Relaxed surfaces of Fe2SiGa5 (Pnnm)

Miller indices refer to the conventional cell with roughly a = 6.0 Å, b = 6.2 Å, c = 6.7 Å. A slab's termination, or an adsorbate's site, needn't be the most stable one. Unless it was free, the lattice is the bulk crystal's, which may come from another functional.

A (111) slab (12 Fe, 30 Ga and 6 Si atoms, net moment 4.7 μB), relaxed in RPBE with the first 16 atoms held:
48
Lattice="8.744 0 0 4.2135 8.0598 0 0 0 24.494" pbc="T T F"
Ga 8.974 3.185 10.741
Ga 6.796 4.984 10.922
Si 11.168 4.984 10.922
Ga 4.617 6.783 11.102
Ga 3.326 2.327 11.763
Ga 6.052 2.286 11.826
Fe 4.648 0.198 12.095
Ga 8.974 5.89 12.486
Fe 10.455 3.85 12.681
Fe 7.667 3.75 12.835
Si 6.796 7.83 12.758
Ga 11.168 7.83 12.758
Ga 9.148 1.71 13.029
Fe 4.73 7.403 13.42
Ga 3.326 5.314 13.689
Ga 6.052 5.273 13.753
Ga 4.495 5.948 6.63
Ga 10.989 7.3 7.195
Si 6.473 7.465 7.291
Ga 4.546 0.391 7.51
Ga 7.489 4.685 8.181
Ga 10.255 4.644 8.293
Fe 8.836 2.706 8.474
Ga 0.167 0.253 8.671
Ga 2.436 2.073 8.784
Si 6.755 2.101 8.874
Ga 4.608 4.064 9.145
Fe 5.89 6.197 9.083
Fe 11.913 6.101 9.214
Fe 4.724 1.671 9.67
Ga 7.485 7.694 10.049
Ga 10.291 7.653 10.08
Ga 4.747 0.729 14.376
Ga 2.624 2.685 14.612
Si 6.912 2.667 14.572
Ga 9.136 4.396 14.805
Ga 6.075 7.97 15.613
Fe 4.635 5.901 15.705
Ga 12.031 8.005 15.672
Fe 6.073 1.556 16.216
Fe 3.646 1.427 16.397
Ga 4.794 3.632 16.458
Si 11.379 5.53 16.624
Ga 6.906 5.608 16.723
Ga 9.264 7.404 17.018
Fe 9.284 4.909 17.091
Ga 7.797 2.914 17.214
Ga 1.952 2.92 17.349

A (111) slab (12 Fe, 30 Ga and 6 Si atoms, net moment 4.3 μB), relaxed in RPBE with the first 23 atoms held:
48
Lattice="8.744 0 0 4.2135 8.0598 0 0 0 24.494" pbc="T T F"
Ga 4.495 5.948 5.38
Ga 10.989 7.3 5.945
Si 6.473 7.465 6.041
Ga 4.546 0.391 6.26
Ga 7.489 4.685 6.931
Ga 10.255 4.644 7.043
Fe 8.836 2.706 7.224
Ga 0.167 0.253 7.421
Ga 2.436 2.073 7.534
Si 6.755 2.101 7.624
Fe 5.89 6.197 7.833
Ga 4.608 4.064 7.895
Fe 11.913 6.101 7.964
Fe 4.724 1.671 8.42
Ga 7.485 7.694 8.799
Ga 10.291 7.653 8.83
Ga 8.974 3.185 9.491
Ga 6.796 4.984 9.672
Si 11.168 4.984 9.672
Ga 4.617 6.783 9.852
Ga 3.326 2.327 10.513
Ga 6.052 2.286 10.576
Fe 4.648 0.198 10.845
Ga 8.984 5.886 11.216
Fe 10.48 3.885 11.442
Fe 7.665 3.771 11.584
Si 6.798 7.849 11.567
Ga 11.203 7.871 11.578
Ga 9.173 1.75 11.861
Fe 4.747 7.446 12.209
Ga 3.303 5.389 12.59
Ga 6.111 5.331 12.678
Ga 4.754 0.743 13.133
Si 6.899 2.694 13.32
Ga 2.671 2.728 13.361
Ga 9.142 4.439 13.57
Ga 6.086 8.028 14.433
Ga 12.046 8.057 14.503
Fe 4.653 5.966 14.554
Fe 6.077 1.597 14.978
Fe 3.667 1.478 15.147
Ga 4.803 3.678 15.261
Si 11.388 5.581 15.454
Ga 6.912 5.661 15.574
Ga 9.242 7.449 15.793
Fe 9.289 4.943 15.866
Ga 7.803 2.957 15.963
Ga 1.96 2.945 16.097

A (111) slab (12 Fe, 30 Ga and 6 Si atoms, net moment 4.5 μB), relaxed in RPBE with the first 25 atoms held:
48
Lattice="8.744 0 0 4.2135 8.0598 0 0 0 24.494" pbc="T T F"
Ga 1.952 2.92 5.895
Ga 7.797 2.914 6.03
Fe 9.284 4.909 6.152
Ga 9.264 7.404 6.226
Ga 6.906 5.608 6.521
Si 11.379 5.53 6.62
Fe 3.646 1.427 6.847
Ga 4.794 3.632 6.786
Fe 6.073 1.556 7.028
Fe 4.635 5.901 7.539
Ga 6.075 7.97 7.631
Ga 12.031 8.005 7.572
Ga 9.136 4.396 8.439
Ga 2.624 2.685 8.632
Si 6.912 2.667 8.672
Ga 4.747 0.729 8.868
Ga 6.052 5.273 9.491
Ga 3.326 5.314 9.555
Fe 4.73 7.403 9.824
Ga 9.148 1.71 10.215
Fe 7.667 3.75 10.409
Si 6.796 7.83 10.486
Ga 11.168 7.83 10.486
Fe 10.455 3.85 10.563
Ga 8.974 5.89 10.758
Fe 4.637 0.185 11.207
Ga 6.072 2.244 11.562
Ga 3.27 2.292 11.663
Ga 4.618 6.843 12.144
Ga 6.721 4.923 12.303
Si 11.217 4.947 12.301
Ga 8.982 3.217 12.514
Ga 7.486 7.642 13.214
Ga 10.284 7.611 13.185
Fe 4.716 1.638 13.646
Fe 3.178 6.079 14.022
Ga 4.598 4.036 14.143
Fe 5.873 6.172 14.158
Si 6.752 2.066 14.441
Ga 0.167 0.237 14.594
Ga 2.432 2.021 14.56
Fe 8.836 2.698 14.78
Ga 10.265 4.624 14.937
Ga 7.488 4.673 15.047
Ga 4.542 0.316 15.772
Si 6.468 7.401 15.972
Ga 11.007 7.262 16.067
Ga 4.49 5.876 16.639

A (111) slab with H added as an adsorbate (12 Fe, 30 Ga, 1 H and 6 Si atoms, net moment 3 μB), relaxed in RPBE with the first 23 atoms held:
49
Lattice="8.744 0 0 4.2135 8.0598 0 0 0 24.494" pbc="T T F"
Ga 4.495 5.948 5.38
Ga 10.989 7.3 5.945
Si 6.473 7.465 6.041
Ga 4.546 0.391 6.26
Ga 7.489 4.685 6.931
Ga 10.255 4.644 7.043
Fe 8.836 2.706 7.224
Ga 0.167 0.253 7.421
Ga 2.436 2.073 7.534
Si 6.755 2.101 7.624
Fe 5.89 6.197 7.833
Ga 4.608 4.064 7.895
Fe 11.913 6.101 7.964
Fe 4.724 1.671 8.42
Ga 7.485 7.694 8.799
Ga 10.291 7.653 8.83
Ga 8.974 3.185 9.491
Ga 6.796 4.984 9.672
Si 11.168 4.984 9.672
Ga 4.617 6.783 9.852
Ga 3.326 2.327 10.513
Ga 6.052 2.286 10.576
Fe 4.648 0.198 10.845
Ga 8.983 5.886 11.211
Fe 10.479 3.886 11.443
Fe 7.661 3.772 11.587
Si 6.798 7.848 11.565
Ga 11.205 7.869 11.577
Ga 9.171 1.749 11.865
Fe 4.749 7.447 12.206
Ga 3.3 5.395 12.59
Ga 6.1 5.334 12.673
Ga 4.757 0.751 13.133
Si 6.887 2.69 13.315
Ga 2.679 2.728 13.354
Ga 9.136 4.453 13.566
Ga 6.088 8.033 14.44
Ga 7.833 0.006 14.51
Fe 4.647 5.969 14.562
Fe 6.078 1.607 14.989
Fe 3.668 1.489 15.142
Ga 4.798 3.684 15.282
Si 11.375 5.578 15.444
Ga 6.924 5.651 15.56
Ga 9.222 7.44 15.793
Fe 9.289 4.959 15.886
Ga 7.817 2.983 15.962
Ga 1.954 2.961 16.099
H 9.14 5.327 17.379

A (111) slab with H added as an adsorbate (12 Fe, 30 Ga, 1 H and 6 Si atoms, net moment 3.6 μB), relaxed in RPBE with the first 25 atoms held:
49
Lattice="8.744 0 0 4.2135 8.0598 0 0 0 24.494" pbc="T T F"
Ga 1.952 2.92 5.895
Ga 7.797 2.914 6.03
Fe 9.284 4.909 6.152
Ga 9.264 7.404 6.226
Ga 6.906 5.608 6.521
Si 11.379 5.53 6.62
Fe 3.646 1.427 6.847
Ga 4.794 3.632 6.786
Fe 6.073 1.556 7.028
Fe 4.635 5.901 7.539
Ga 6.075 7.97 7.631
Ga 12.031 8.005 7.572
Ga 9.136 4.396 8.439
Ga 2.624 2.685 8.632
Si 6.912 2.667 8.672
Ga 4.747 0.729 8.868
Ga 6.052 5.273 9.491
Ga 3.326 5.314 9.555
Fe 4.73 7.403 9.824
Ga 9.148 1.71 10.215
Fe 7.667 3.75 10.409
Si 6.796 7.83 10.486
Ga 11.168 7.83 10.486
Fe 10.455 3.85 10.563
Ga 8.974 5.89 10.758
Fe 4.637 0.187 11.204
Ga 6.073 2.247 11.569
Ga 3.276 2.301 11.647
Ga 4.62 6.765 12.136
Ga 6.743 4.938 12.309
Si 11.212 4.944 12.308
Ga 8.985 3.197 12.492
Ga 10.263 7.602 13.18
Ga 7.448 7.671 13.212
Fe 4.688 1.646 13.64
Ga 4.598 4.036 14.119
Fe 11.893 6.072 14.051
Fe 5.901 6.149 14.217
Ga 0.225 0.262 14.409
Ga 2.424 2.024 14.55
Si 6.75 1.985 14.456
Fe 8.846 2.641 14.723
Ga 10.258 4.58 14.949
Ga 7.493 4.554 14.998
Ga 4.433 0.404 15.757
Ga 10.876 7.317 16.033
Ga 4.452 6.309 16.326
Si 6.889 6.804 16.262
H 7.415 5.902 17.371

A (111) slab with H added as an adsorbate (12 Fe, 30 Ga, 1 H and 6 Si atoms, net moment 2.6 μB), relaxed in RPBE with the first 23 atoms held:
49
Lattice="8.744 0 0 4.2135 8.0598 0 0 0 24.494" pbc="T T F"
Ga 4.495 5.948 5.38
Ga 10.989 7.3 5.945
Si 6.473 7.465 6.041
Ga 4.546 0.391 6.26
Ga 7.489 4.685 6.931
Ga 10.255 4.644 7.043
Fe 8.836 2.706 7.224
Ga 0.167 0.253 7.421
Ga 2.436 2.073 7.534
Si 6.755 2.101 7.624
Fe 5.89 6.197 7.833
Ga 4.608 4.064 7.895
Fe 11.913 6.101 7.964
Fe 4.724 1.671 8.42
Ga 7.485 7.694 8.799
Ga 10.291 7.653 8.83
Ga 8.974 3.185 9.491
Ga 6.796 4.984 9.672
Si 11.168 4.984 9.672
Ga 4.617 6.783 9.852
Ga 3.326 2.327 10.513
Ga 6.052 2.286 10.576
Fe 4.648 0.198 10.845
Ga 8.985 5.885 11.21
Fe 10.481 3.883 11.446
Si 6.794 7.841 11.54
Fe 7.664 3.774 11.576
Ga 11.196 7.865 11.591
Ga 9.163 1.747 11.851
Fe 4.749 7.444 12.194
Ga 3.305 5.381 12.602
Ga 6.105 5.329 12.669
Ga 4.734 0.745 13.148
Si 6.901 2.716 13.318
Ga 2.639 2.707 13.364
Ga 9.143 4.455 13.563
Ga 6.125 7.976 14.387
Ga 7.842 0.003 14.486
Fe 4.664 5.974 14.557
Fe 6.11 1.599 14.956
Fe 3.586 1.478 15.164
Ga 4.797 3.647 15.234
Si 11.388 5.647 15.466
Ga 6.906 5.634 15.584
Ga 9.208 7.486 15.729
Ga 7.817 2.967 15.929
Fe 9.296 4.932 15.882
Ga 2.046 3.048 16.08
H 2.595 0.952 16.248

A (111) slab (12 Fe, 30 Ga and 6 Si atoms, net moment 4.1 μB), relaxed in RPBE with the first 25 atoms held:
48
Lattice="8.744 0 0 4.2135 8.0598 0 0 0 24.494" pbc="T T F"
Ga 1.952 2.92 5.895
Ga 7.797 2.914 6.03
Fe 9.284 4.909 6.152
Ga 9.264 7.404 6.226
Ga 6.906 5.608 6.521
Si 11.379 5.53 6.62
Fe 3.646 1.427 6.847
Ga 4.794 3.632 6.786
Fe 6.073 1.556 7.028
Fe 4.635 5.901 7.539
Ga 6.075 7.97 7.631
Ga 12.031 8.005 7.572
Ga 9.136 4.396 8.439
Ga 2.624 2.685 8.632
Si 6.912 2.667 8.672
Ga 4.747 0.729 8.868
Ga 6.052 5.273 9.491
Ga 3.326 5.314 9.555
Fe 4.73 7.403 9.824
Ga 9.148 1.71 10.215
Fe 7.667 3.75 10.409
Si 6.796 7.83 10.486
Ga 11.168 7.83 10.486
Fe 10.455 3.85 10.563
Ga 8.974 5.89 10.758
Fe 4.638 0.186 11.205
Ga 6.074 2.247 11.551
Ga 3.275 2.299 11.655
Ga 4.619 6.791 12.119
Ga 6.757 4.916 12.338
Si 11.209 4.962 12.304
Ga 8.986 3.191 12.502
Ga 10.278 7.607 13.186
Ga 7.455 7.662 13.216
Fe 4.71 1.647 13.635
Ga 4.606 4.037 14.081
Fe 11.9 6.067 14.063
Fe 5.843 6.169 14.144
Si 6.759 2.064 14.422
Ga 0.24 0.252 14.452
Ga 2.445 1.996 14.585
Fe 8.86 2.643 14.75
Ga 10.271 4.579 14.943
Ga 7.532 4.605 15.137
Ga 4.575 0.428 15.765
Si 6.932 6.835 16.068
Ga 10.961 7.283 16.067
Ga 4.538 6.263 16.411

A (111) slab with S added as an adsorbate (12 Fe, 30 Ga, 1 S and 6 Si atoms, net moment 3.6 μB), relaxed in RPBE with the first 23 atoms held:
49
Lattice="8.744 0 0 4.2135 8.0598 0 0 0 24.494" pbc="T T F"
Ga 4.495 5.948 5.38
Ga 10.989 7.3 5.945
Si 6.473 7.465 6.041
Ga 4.546 0.391 6.26
Ga 7.489 4.685 6.931
Ga 10.255 4.644 7.043
Fe 8.836 2.706 7.224
Ga 0.167 0.253 7.421
Ga 2.436 2.073 7.534
Si 6.755 2.101 7.624
Fe 5.89 6.197 7.833
Ga 4.608 4.064 7.895
Fe 11.913 6.101 7.964
Fe 4.724 1.671 8.42
Ga 7.485 7.694 8.799
Ga 10.291 7.653 8.83
Ga 8.974 3.185 9.491
Ga 6.796 4.984 9.672
Si 11.168 4.984 9.672
Ga 4.617 6.783 9.852
Ga 3.326 2.327 10.513
Ga 6.052 2.286 10.576
Fe 4.648 0.198 10.845
Ga 8.986 5.888 11.225
Fe 10.474 3.881 11.432
Fe 7.665 3.767 11.576
Si 6.802 7.845 11.561
Ga 11.191 7.876 11.589
Ga 9.173 1.738 11.842
Fe 4.746 7.436 12.191
Ga 6.115 5.328 12.647
Ga 3.3 5.383 12.567
Ga 4.735 0.72 13.209
Ga 2.65 2.704 13.349
Si 6.898 2.658 13.295
Ga 9.139 4.39 13.548
Ga 6.072 8.007 14.389
Fe 4.662 5.948 14.535
Ga 12.064 8.027 14.479
Fe 6.187 1.582 15.016
Ga 4.819 3.632 15.029
Fe 3.527 1.491 15.209
Si 11.424 5.54 15.468
Ga 6.904 5.637 15.565
Ga 9.294 7.351 15.632
Fe 9.297 4.925 15.837
Ga 7.837 2.98 15.951
Ga 1.906 2.951 16.12
S 4.925 1.207 16.929

A (111) slab with S added as an adsorbate (12 Fe, 30 Ga, 1 S and 6 Si atoms, net moment 3.2 μB), relaxed in RPBE with the first 25 atoms held:
49
Lattice="8.744 0 0 4.2135 8.0598 0 0 0 24.494" pbc="T T F"
Ga 1.952 2.92 5.895
Ga 7.797 2.914 6.03
Fe 9.284 4.909 6.152
Ga 9.264 7.404 6.226
Ga 6.906 5.608 6.521
Si 11.379 5.53 6.62
Fe 3.646 1.427 6.847
Ga 4.794 3.632 6.786
Fe 6.073 1.556 7.028
Fe 4.635 5.901 7.539
Ga 6.075 7.97 7.631
Ga 12.031 8.005 7.572
Ga 9.136 4.396 8.439
Ga 2.624 2.685 8.632
Si 6.912 2.667 8.672
Ga 4.747 0.729 8.868
Ga 6.052 5.273 9.491
Ga 3.326 5.314 9.555
Fe 4.73 7.403 9.824
Ga 9.148 1.71 10.215
Fe 7.667 3.75 10.409
Si 6.796 7.83 10.486
Ga 11.168 7.83 10.486
Fe 10.455 3.85 10.563
Ga 8.974 5.89 10.758
Fe 4.639 0.189 11.207
Ga 6.077 2.244 11.538
Ga 3.27 2.304 11.646
Ga 4.587 6.781 12.14
Ga 6.743 4.954 12.287
Si 11.196 4.951 12.321
Ga 8.973 3.188 12.5
Ga 10.249 7.605 13.18
Ga 7.447 7.695 13.187
Fe 4.7 1.645 13.634
Ga 4.633 4.033 13.956
Fe 11.835 6.062 14.122
Fe 5.876 6.191 14.156
Si 6.752 2.072 14.415
Ga 0.314 0.257 14.471
Ga 2.446 2.052 14.609
Fe 8.844 2.638 14.74
Ga 10.197 4.591 14.986
Ga 7.507 4.611 15.061
Ga 4.421 0.471 15.796
Ga 10.911 7.529 15.943
Ga 4.395 5.916 16.112
Si 6.836 6.916 16.09
S 5.712 6.413 17.9
